Relaxed structures from a DFT study of Si(OEt)4 adsorbed on bare RuAl(110)

They can include metastable forms and reference structures, such as a clean host or a free molecule. Learned potentials proposed many of the starting structures, and made any amorphous part.

A slab (Al32C8H20O4Ru32Si), relaxed in r2SCAN+rVV10 with the first 32 atoms held:
97
Lattice="11.9071 0 0 -5.9535 8.4196 0 0 0 30" pbc="T T F"
Al 1.488 0 5
Al 4.465 0 5
Al 7.442 0 5
Al 10.419 0 5
Ru 0 2.105 5
Ru 2.977 2.105 5
Ru 5.954 2.105 5
Ru 8.93 2.105 5
Al -1.488 4.21 5
Al 1.488 4.21 5
Al 4.465 4.21 5
Al 7.442 4.21 5
Ru -2.977 6.315 5
Ru 0 6.315 5
Ru 2.977 6.315 5
Ru 5.954 6.315 5
Ru 0 0 7.105
Ru 2.977 0 7.105
Ru 5.954 0 7.105
Ru 8.93 0 7.105
Al -1.488 2.105 7.105
Al 1.488 2.105 7.105
Al 4.465 2.105 7.105
Al 7.442 2.105 7.105
Ru -2.977 4.21 7.105
Ru 0 4.21 7.105
Ru 2.977 4.21 7.105
Ru 5.954 4.21 7.105
Al -4.465 6.315 7.105
Al -1.488 6.315 7.105
Al 1.488 6.315 7.105
Al 4.465 6.315 7.105
Al 1.439 4.21 9.112
Al 4.453 0.006 9.177
Al 7.45 0.006 9.182
Ru -0.001 2.093 9.184
Ru 2.985 2.119 9.238
Ru 5.939 2.11 9.217
Ru 8.942 2.104 9.187
Al -1.48 4.208 9.205
Al 4.496 4.209 9.208
Al 7.455 4.206 9.188
Ru -2.966 6.311 9.187
Ru -0.004 6.328 9.177
Ru 2.987 6.305 9.235
Ru 5.943 6.305 9.214
Al -4.457 8.412 9.195
Al 4.466 8.413 9.186
Ru 5.929 0.003 11.249
Ru 2.918 4.251 11.247
Al -4.459 6.323 11.244
Ru -0.012 0.032 11.281
Ru 8.948 0.054 11.283
Al 1.483 2.048 11.272
Al 7.458 2.085 11.258
Al -1.465 2.162 11.288
Ru -2.967 4.212 11.297
Ru 0.113 4.206 11.287
Ru 6.018 4.188 11.333
Al -1.448 6.251 11.28
Al 1.458 6.388 11.268
Ru -2.941 8.344 11.302
Al 4.423 2.108 11.408
Al 4.486 6.324 11.383
O 4.089 2.354 13.252
Si 4.126 4.253 13.326
O 4.371 6.145 13.264
H 3.074 7.766 13.374
H -2.499 8.192 13.509
O 5.824 4.108 13.553
H 8.527 4.288 13.551
H 11.441 0.073 13.713
H 5.526 1.09 14.032
C 3.79 7.196 14.025
H 6.71 5.892 14.123
C 4.53 1.476 14.294
H 1.916 2.979 14.397
H 0.908 5.241 14.395
C 3.542 0.342 14.459
C 8.016 4.226 14.532
C 6.646 4.85 14.457
C 4.858 8.132 14.545
H 2.552 0.708 14.732
H 7.962 3.173 14.813
O 3.421 4.343 14.823
H 3.197 6.755 14.829
H 10.358 0.59 15.012
H 4.62 2.062 15.213
C 2.197 3.704 15.17
H -2.069 8.048 15.212
C 1.089 4.72 15.339
H -3.267 4.762 15.25
H 5.501 7.631 15.271
H 6.156 4.833 15.438
H 0.161 4.222 15.634
H 2.364 3.153 16.103
H 1.347 5.455 16.105

A slab (Al32C8H20O4Ru32Si), relaxed in r2SCAN+rVV10 with the first 32 atoms held:
97
Lattice="11.9071 0 0 -5.9535 8.4196 0 0 0 30" pbc="T T F"
Al 1.488 0 5
Al 4.465 0 5
Al 7.442 0 5
Al 10.419 0 5
Ru 0 2.105 5
Ru 2.977 2.105 5
Ru 5.954 2.105 5
Ru 8.93 2.105 5
Al -1.488 4.21 5
Al 1.488 4.21 5
Al 4.465 4.21 5
Al 7.442 4.21 5
Ru -2.977 6.315 5
Ru 0 6.315 5
Ru 2.977 6.315 5
Ru 5.954 6.315 5
Ru 0 0 7.105
Ru 2.977 0 7.105
Ru 5.954 0 7.105
Ru 8.93 0 7.105
Al -1.488 2.105 7.105
Al 1.488 2.105 7.105
Al 4.465 2.105 7.105
Al 7.442 2.105 7.105
Ru -2.977 4.21 7.105
Ru 0 4.21 7.105
Ru 2.977 4.21 7.105
Ru 5.954 4.21 7.105
Al -4.465 6.315 7.105
Al -1.488 6.315 7.105
Al 1.488 6.315 7.105
Al 4.465 6.315 7.105
Al 1.483 0.001 9.186
Al 4.473 0.001 9.192
Al 7.437 0 9.189
Ru -0.007 2.112 9.179
Ru 2.979 2.106 9.189
Ru 5.956 2.114 9.188
Ru 8.933 2.103 9.189
Al -1.497 4.212 9.186
Al 1.511 4.208 9.211
Al 4.449 4.21 9.231
Al 7.445 4.211 9.196
Ru -2.973 6.318 9.187
Ru 0.001 6.307 9.198
Ru 2.971 6.311 9.197
Ru 5.954 6.309 9.187
Al 4.47 8.416 9.185
Al 1.464 2.094 11.23
Ru 2.97 0.004 11.279
Ru 5.957 -0.001 11.294
Ru 8.941 0.023 11.28
Al -1.482 2.111 11.289
Al 4.476 2.105 11.261
Al 7.445 2.113 11.272
Ru -2.967 4.217 11.292
Ru -0.013 4.215 11.264
Ru 5.971 4.212 11.31
Al -4.457 6.323 11.261
Al -1.492 6.327 11.297
Al 1.498 6.315 11.293
Al 4.455 6.301 11.25
Ru 5.95 8.412 11.291
Ru 2.954 4.189 11.411
H 2.83 8.251 13.438
H 5.708 4.324 13.626
H 2.368 1.904 13.668
H 0.344 8.312 13.744
O 2.751 3.9 13.919
O 2.169 6.403 14.047
H 7.198 5.168 14.124
H 5.172 6.681 14.149
C 2.345 7.787 14.331
H 4.743 2.126 14.383
C 2.641 2.569 14.492
C 6.222 4.826 14.47
C 6.972 0.029 14.604
H 7.109 1.102 14.757
Si 2.756 5.184 14.947
C 5.401 5.989 14.972
C 3.935 2.11 15.118
H 1.82 2.575 15.213
H 3.049 7.924 15.16
H 6.37 4.081 15.255
H 3.819 1.081 15.467
H 0.536 8.015 15.482
O 4.194 5.55 15.601
H 5.954 6.549 15.73
H 4.22 2.737 15.966
O 1.806 4.8 16.202
H 2.345 7.171 17.445
C 2.065 5.038 17.583
H 0.67 6.67 17.744
H 3.117 4.83 17.802
C 1.713 6.455 17.977
H 1.452 4.323 18.138
H 1.867 6.6 19.049

A slab (Al32C8H20O4Ru32Si), relaxed in r2SCAN+rVV10 with the first 32 atoms held:
97
Lattice="11.9071 0 0 -5.9535 8.4196 0 0 0 30" pbc="T T F"
Al 1.488 0 5
Al 4.465 0 5
Al 7.442 0 5
Al 10.419 0 5
Ru 0 2.105 5
Ru 2.977 2.105 5
Ru 5.954 2.105 5
Ru 8.93 2.105 5
Al -1.488 4.21 5
Al 1.488 4.21 5
Al 4.465 4.21 5
Al 7.442 4.21 5
Ru -2.977 6.315 5
Ru 0 6.315 5
Ru 2.977 6.315 5
Ru 5.954 6.315 5
Ru 0 0 7.105
Ru 2.977 0 7.105
Ru 5.954 0 7.105
Ru 8.93 0 7.105
Al -1.488 2.105 7.105
Al 1.488 2.105 7.105
Al 4.465 2.105 7.105
Al 7.442 2.105 7.105
Ru -2.977 4.21 7.105
Ru 0 4.21 7.105
Ru 2.977 4.21 7.105
Ru 5.954 4.21 7.105
Al -4.465 6.315 7.105
Al -1.488 6.315 7.105
Al 1.488 6.315 7.105
Al 4.465 6.315 7.105
Al 1.489 0.005 9.207
Al 10.417 0.003 9.176
Ru -0.007 2.107 9.179
Ru 2.974 2.105 9.172
Ru 5.96 2.085 9.176
Ru 8.928 2.102 9.196
Al -1.49 4.219 9.186
Al 1.476 4.215 9.166
Al 4.478 4.203 9.183
Al 7.444 4.211 9.17
Ru -2.98 6.319 9.179
Ru 0.014 6.335 9.208
Ru 5.945 6.32 9.21
Al -1.495 8.417 9.192
Ru 2.984 6.314 9.271
Al 1.516 8.416 9.254
Al 4.47 2.12 11.236
Ru 2.944 4.111 11.245
Al -1.489 6.285 11.247
Ru 5.904 0.024 11.328
Ru 11.853 0.07 11.262
Al 1.481 2.031 11.261
Al 7.483 2.091 11.263
Al -1.519 2.177 11.276
Ru 0.018 4.162 11.275
Ru 6.01 4.17 11.271
Ru 8.895 4.246 11.281
Al 4.474 6.161 11.346
Al -4.476 6.358 11.262
Ru -2.947 8.403 11.29
Al 1.459 6.273 11.353
Ru 8.978 0.064 11.477
O 4.105 7.07 12.896
H 6.003 7.973 13.219
Si 1.642 8.142 13.346
O 1.441 6.434 13.369
H 3.224 0.066 13.465
O 5.982 0.224 13.548
H 0.343 4.045 13.638
H 2.716 4.883 13.817
C 5.102 7.582 13.777
H 6.013 5.662 14.143
H 10.631 0.003 14.323
C 1.876 5.415 14.29
H -0.957 6.992 14.308
C 3.729 0.306 14.425
H 3.802 1.392 14.507
C -0.873 8.067 14.503
H 9.908 2.202 14.57
C 0.735 4.471 14.579
C 5.584 6.495 14.71
O 8.246 0.048 14.835
H 7.441 1.973 14.788
H -0.087 4.972 15.094
H 1.08 3.634 15.19
H 2.243 5.912 15.19
H -2.874 8.345 15.216
H 4.748 6.12 15.304
C 8.108 1.356 15.403
H 6.348 6.887 15.387
C 9.45 2.039 15.549
H -0.43 8.208 15.496
H 9.321 3.012 16.028
H 10.128 1.44 16.161
H 7.631 1.234 16.382

The free adsorbate (C8H20O4Si), relaxed in r2SCAN+rVV10:
33
C8H20O4Si
Si 0.167 0.076 -0.04
C -1.263 -3.245 -1.643
C -0.187 -2.216 -1.391
O -0.698 -1.222 -0.501
H -2.14 -2.78 -2.095
H -1.566 -3.716 -0.708
H -0.895 -4.02 -2.318
H 0.122 -1.742 -2.33
H 0.699 -2.678 -0.943
C -2.83 -0.02 1.866
C -1.357 0.132 2.174
O -0.691 0.828 1.118
H -3.344 -0.51 2.695
H -3.286 0.958 1.706
H -2.967 -0.622 0.967
H -1.209 0.72 3.084
H -0.896 -0.85 2.333
C 3.924 -0.471 1.066
C 2.706 0.377 0.79
O 1.616 -0.477 0.44
H 3.729 -1.165 1.884
H 4.193 -1.049 0.181
H 4.772 0.159 1.339
H 2.436 0.965 1.675
H 2.896 1.077 -0.031
C -0.459 3.404 -1.124
C -0.586 2.022 -1.725
O 0.436 1.159 -1.22
H 0.527 3.82 -1.335
H -1.213 4.072 -1.545
H -0.596 3.359 -0.044
H -1.576 1.602 -1.516
H -0.463 2.057 -2.811

A slab (Al32C8H20O4Ru32Si), relaxed in rev-vdW-DF2 with the first 32 atoms held:
97
Lattice="11.9714 0 0 -5.9857 8.465 0 0 0 30.162" pbc="T T F"
Al 1.496 0 5.027
Al 4.489 0 5.027
Al 7.482 0 5.027
Al 10.475 0 5.027
Ru 0 2.116 5.027
Ru 2.993 2.116 5.027
Ru 5.986 2.116 5.027
Ru 8.978 2.116 5.027
Al -1.496 4.233 5.027
Al 1.496 4.233 5.027
Al 4.489 4.233 5.027
Al 7.482 4.233 5.027
Ru -2.993 6.349 5.027
Ru 0 6.349 5.027
Ru 2.993 6.349 5.027
Ru 5.986 6.349 5.027
Ru 0 0 7.143
Ru 2.993 0 7.143
Ru 5.986 0 7.143
Ru 8.978 0 7.143
Al -1.496 2.116 7.143
Al 1.496 2.116 7.143
Al 4.489 2.116 7.143
Al 7.482 2.116 7.143
Ru -2.993 4.233 7.143
Ru 0 4.233 7.143
Ru 2.993 4.233 7.143
Ru 5.986 4.233 7.143
Al -4.489 6.349 7.143
Al -1.496 6.349 7.143
Al 1.496 6.349 7.143
Al 4.489 6.349 7.143
Al 4.477 0.006 9.218
Al 7.49 0.003 9.219
Ru -0.001 2.106 9.235
Ru 8.989 2.117 9.238
Al -1.489 4.23 9.247
Al 1.451 4.234 9.164
Al 7.487 4.229 9.235
Ru -2.985 6.343 9.236
Ru -0.007 6.359 9.226
Al -4.479 8.46 9.23
Al 4.49 8.46 9.226
Ru 3.001 2.132 9.288
Ru 5.972 2.12 9.264
Al 4.526 4.231 9.254
Ru 3.006 6.338 9.286
Ru 5.974 6.34 9.263
Ru 0.001 0.035 11.311
Ru 8.988 0.054 11.318
Al 7.488 2.101 11.343
Ru -2.986 4.233 11.335
Ru 0.095 4.23 11.33
Ru 2.957 4.265 11.293
Al -4.491 6.353 11.331
Al 1.473 6.402 11.346
Ru -2.966 8.39 11.333
Ru -0.017 8.459 11.286
Al 1.501 2.081 11.367
Al -1.476 2.166 11.377
Ru 6.04 4.215 11.388
Al -1.462 6.289 11.363
Al 4.455 2.102 11.489
Al 4.513 6.376 11.48
O 4.099 2.311 13.344
Si 4.091 4.245 13.414
O 4.328 6.161 13.368
H 3.038 7.803 13.428
O 5.811 4.123 13.622
H 8.516 4.279 13.658
H -2.499 8.204 13.663
H 11.386 0.052 14.006
H 5.607 1.068 14.057
C 3.692 7.194 14.124
H 6.692 5.918 14.214
C 4.615 1.447 14.376
H 0.807 5.074 14.389
H 1.939 2.862 14.522
C 6.624 4.867 14.547
C 3.656 0.295 14.615
C 7.996 4.239 14.644
C 4.716 8.105 14.773
O 3.381 4.32 14.923
H 3.022 6.727 14.862
H 2.681 0.646 14.984
H 7.939 3.184 14.951
H 10.199 0.487 15.266
H 4.755 2.051 15.288
C 2.169 3.641 15.271
H -1.909 8.04 15.336
C 1.004 4.61 15.369
H -3.352 4.793 15.363
H 6.112 4.849 15.526
H 5.311 7.561 15.522
H 0.092 4.074 15.679
H 1.209 5.403 16.104
H 2.341 3.137 16.239

A slab (Al32C8H20O4Ru32Si), relaxed in vdW-DF2 with the first 32 atoms held:
97
Lattice="12.2309 0 0 -6.1155 8.6486 0 0 0 30.816" pbc="T T F"
Al 1.528 0 5.136
Al 4.586 0 5.136
Al 7.644 0 5.136
Al 10.702 0 5.136
Ru 0 2.162 5.136
Ru 3.058 2.162 5.136
Ru 6.116 2.162 5.136
Ru 9.173 2.162 5.136
Al -1.529 4.324 5.136
Al 1.529 4.324 5.136
Al 4.586 4.324 5.136
Al 7.644 4.324 5.136
Ru -3.058 6.487 5.136
Ru 0 6.487 5.136
Ru 3.058 6.487 5.136
Ru 6.116 6.487 5.136
Ru 0 0 7.298
Ru 3.058 0 7.298
Ru 6.116 0 7.298
Ru 9.173 0 7.298
Al -1.528 2.162 7.298
Al 1.529 2.162 7.298
Al 4.586 2.162 7.298
Al 7.644 2.162 7.298
Ru -3.058 4.324 7.298
Ru 0 4.324 7.298
Ru 3.058 4.324 7.298
Ru 6.116 4.324 7.298
Al -4.586 6.487 7.298
Al -1.528 6.487 7.298
Al 1.529 6.487 7.298
Al 4.586 6.487 7.298
Al 7.614 0 9.412
Al 10.711 0.011 9.422
Ru 0.007 2.162 9.43
Ru 9.17 2.168 9.422
Al -1.521 4.31 9.432
Al 1.525 4.325 9.377
Al 7.632 4.326 9.437
Ru -3.05 6.468 9.432
Ru 0.001 6.477 9.431
Al -4.567 8.632 9.424
Al -1.525 8.628 9.434
Ru 3.074 2.156 9.47
Ru 6.081 2.172 9.471
Al 4.59 4.345 9.479
Ru 3.079 6.499 9.47
Ru 6.092 6.48 9.472
Ru 0.037 0.052 11.545
Ru 9.125 0.107 11.52
Al 1.589 2.143 11.607
Al -1.499 2.188 11.622
Al 7.598 2.208 11.564
Al 4.543 2.369 11.646
Ru 0.098 4.293 11.56
Ru 9.179 4.299 11.57
Al -1.488 6.358 11.579
Al -4.556 6.505 11.581
Al 1.512 6.541 11.589
Ru -3.008 8.534 11.588
Ru -0.024 8.581 11.604
Ru 3.019 4.393 11.671
Ru 6.146 4.4 11.653
Al 4.548 6.644 11.758
O 4.602 1.052 12.958
Si 3.974 4.785 13.806
O 4.436 6.512 13.796
O 5.556 4.129 14.058
H 11.972 0.147 14.189
C 4.695 0.924 14.426
H 8.275 3.804 14.361
H 3.396 8.223 14.373
H 5.28 0.02 14.619
H 1.347 3.941 14.664
H -3.351 8.614 14.661
H 5.242 1.794 14.79
C 4.168 7.567 14.792
H 2.729 1.727 14.892
H 1.167 6.413 15.042
C 3.313 0.822 15.065
H 6.666 5.567 15.094
C 5.437 8.357 15.103
C 6.401 4.511 15.201
H 7.415 2.587 15.322
C 7.66 3.65 15.252
O 3.24 4.577 15.303
C 1.814 4.396 15.545
H 6.199 7.726 15.564
H 3.772 7.08 15.683
H 11.315 0.528 15.789
C 1.118 5.717 15.884
H 3.425 0.686 16.145
H 8.253 3.927 16.129
H 5.803 4.387 16.108
H 0.062 5.529 16.103
H 1.733 3.695 16.38
H 1.575 6.188 16.758

A slab (Al32C8H20O4Ru32Si), relaxed in rev-vdW-DF2 with the first 32 atoms held:
97
Lattice="11.9714 0 0 -5.9857 8.465 0 0 0 30.162" pbc="T T F"
Al 1.496 0 5.027
Al 4.489 0 5.027
Al 7.482 0 5.027
Al 10.475 0 5.027
Ru 0 2.116 5.027
Ru 2.993 2.116 5.027
Ru 5.986 2.116 5.027
Ru 8.978 2.116 5.027
Al -1.496 4.233 5.027
Al 1.496 4.233 5.027
Al 4.489 4.233 5.027
Al 7.482 4.233 5.027
Ru -2.993 6.349 5.027
Ru 0 6.349 5.027
Ru 2.993 6.349 5.027
Ru 5.986 6.349 5.027
Ru 0 0 7.143
Ru 2.993 0 7.143
Ru 5.986 0 7.143
Ru 8.978 0 7.143
Al -1.496 2.116 7.143
Al 1.496 2.116 7.143
Al 4.489 2.116 7.143
Al 7.482 2.116 7.143
Ru -2.993 4.233 7.143
Ru 0 4.233 7.143
Ru 2.993 4.233 7.143
Ru 5.986 4.233 7.143
Al -4.489 6.349 7.143
Al -1.496 6.349 7.143
Al 1.496 6.349 7.143
Al 4.489 6.349 7.143
Al 1.499 0.004 9.245
Al 10.465 0.001 9.223
Ru -0.006 2.115 9.227
Ru 2.991 2.114 9.22
Ru 5.99 2.095 9.223
Ru 8.976 2.11 9.246
Al -1.499 4.24 9.228
Al 1.484 4.238 9.206
Al 4.504 4.228 9.224
Al 7.484 4.233 9.211
Ru -2.996 6.353 9.229
Al -1.498 8.461 9.233
Ru 3 6.349 9.325
Ru 0.015 6.37 9.259
Ru 5.977 6.357 9.259
Al 1.524 8.46 9.307
Ru -0.047 0.075 11.295
Al 1.495 2.054 11.347
Al 4.498 2.141 11.318
Al 7.513 2.11 11.34
Ru 2.961 4.143 11.28
Ru 0.018 4.186 11.311
Ru 6.042 4.204 11.311
Ru 8.942 4.268 11.323
Al -1.495 6.315 11.332
Al -4.502 6.395 11.344
Ru -2.963 8.45 11.327
Ru 5.928 0.019 11.375
Al -1.529 2.188 11.361
Al 4.496 6.203 11.434
Al 1.47 6.301 11.446
Ru 9.014 0.072 11.538
O 4.117 7.123 12.992
H 6.016 8.056 13.282
Si 1.654 8.219 13.432
H 3.251 0.15 13.53
O 1.44 6.498 13.479
O 6.008 0.263 13.614
H 0.351 4.097 13.796
C 5.124 7.654 13.863
H 2.724 4.957 13.979
H 6.071 5.741 14.246
H 10.679 0.038 14.409
C 1.873 5.498 14.435
H -0.976 7.066 14.374
C 3.75 0.353 14.511
H 3.825 1.443 14.633
H 9.866 2.321 14.584
C -0.884 8.148 14.577
C 0.731 4.55 14.738
C 5.63 6.581 14.807
O 8.281 0.102 14.936
H 7.403 2.009 14.921
H -0.106 5.059 15.237
H 2.231 6.023 15.334
H -2.898 8.408 15.29
H 1.083 3.727 15.381
H 4.8 6.197 15.42
C 8.127 1.414 15.508
H 6.398 6.998 15.478
C 9.453 2.148 15.59
H -0.43 8.279 15.576
H 9.307 3.129 16.07
H 10.184 1.578 16.183
H 7.698 1.277 16.516

A slab (Al32C8H20O4Ru32Si), relaxed in vdW-DF2 with the first 32 atoms held:
97
Lattice="12.2309 0 0 -6.1155 8.6486 0 0 0 30.816" pbc="T T F"
Al 1.528 0 5.136
Al 4.586 0 5.136
Al 7.644 0 5.136
Al 10.702 0 5.136
Ru 0 2.162 5.136
Ru 3.058 2.162 5.136
Ru 6.116 2.162 5.136
Ru 9.173 2.162 5.136
Al -1.529 4.324 5.136
Al 1.529 4.324 5.136
Al 4.586 4.324 5.136
Al 7.644 4.324 5.136
Ru -3.058 6.487 5.136
Ru 0 6.487 5.136
Ru 3.058 6.487 5.136
Ru 6.116 6.487 5.136
Ru 0 0 7.298
Ru 3.058 0 7.298
Ru 6.116 0 7.298
Ru 9.173 0 7.298
Al -1.528 2.162 7.298
Al 1.529 2.162 7.298
Al 4.586 2.162 7.298
Al 7.644 2.162 7.298
Ru -3.058 4.324 7.298
Ru 0 4.324 7.298
Ru 3.058 4.324 7.298
Ru 6.116 4.324 7.298
Al -4.586 6.487 7.298
Al -1.528 6.487 7.298
Al 1.529 6.487 7.298
Al 4.586 6.487 7.298
Al 1.498 0.007 9.445
Al 10.708 0.007 9.412
Ru 3.052 2.146 9.416
Ru 6.123 2.141 9.416
Ru -0.001 2.175 9.424
Ru 9.185 2.161 9.432
Al -1.526 4.345 9.416
Al 1.523 4.336 9.401
Al 4.587 4.305 9.419
Al 7.654 4.328 9.401
Ru -3.055 6.496 9.413
Al -1.525 8.642 9.443
Ru 0.023 6.511 9.467
Ru 3.066 6.502 9.549
Ru 6.102 6.484 9.466
Al 1.553 8.646 9.515
Ru 2.988 4.183 11.543
Ru 6.197 4.215 11.541
Al -4.584 6.519 11.549
Ru 6.072 0.011 11.627
Ru 12.1 0.053 11.577
Al 1.448 2.075 11.605
Al 4.578 2.144 11.562
Al 7.71 2.141 11.555
Al -1.533 2.269 11.579
Ru 0.011 4.335 11.553
Ru -3.079 4.372 11.562
Al 4.592 6.174 11.641
Al -1.539 6.501 11.592
Ru -3.088 8.644 11.559
Ru 9.207 0.118 11.816
Al 1.556 6.442 11.771
O 4.832 7.322 13.049
Si 1.835 8.482 13.832
O 1.681 6.741 13.877
O 6.35 0.421 13.961
H 6.388 5.329 14.305
H -0.022 4.658 14.409
C 5.283 7.215 14.451
H 6.178 7.837 14.54
H 4.301 2.064 14.685
H 2.443 4.996 14.681
H 4.7 5.14 14.8
H -1.483 8.22 14.758
C 5.581 5.778 14.891
H 10.855 1.741 15.025
C 1.744 5.776 14.995
C 5.424 0.249 15.089
H 8.399 2.243 15.112
H 4.499 7.649 15.069
O 8.623 0.158 15.344
C 0.373 5.173 15.291
C 4.855 1.605 15.506
H -0.345 5.938 15.594
C 8.843 1.526 15.813
H 5.655 2.285 15.809
H 5.889 5.791 15.942
H 2.157 6.301 15.858
H -0.148 8.434 15.917
C 10.335 1.812 15.983
H 0.465 4.442 16.1
H 4.171 1.473 16.35
H -1.756 2.825 16.374
H 10.789 1.105 16.681
H 8.317 1.621 16.768
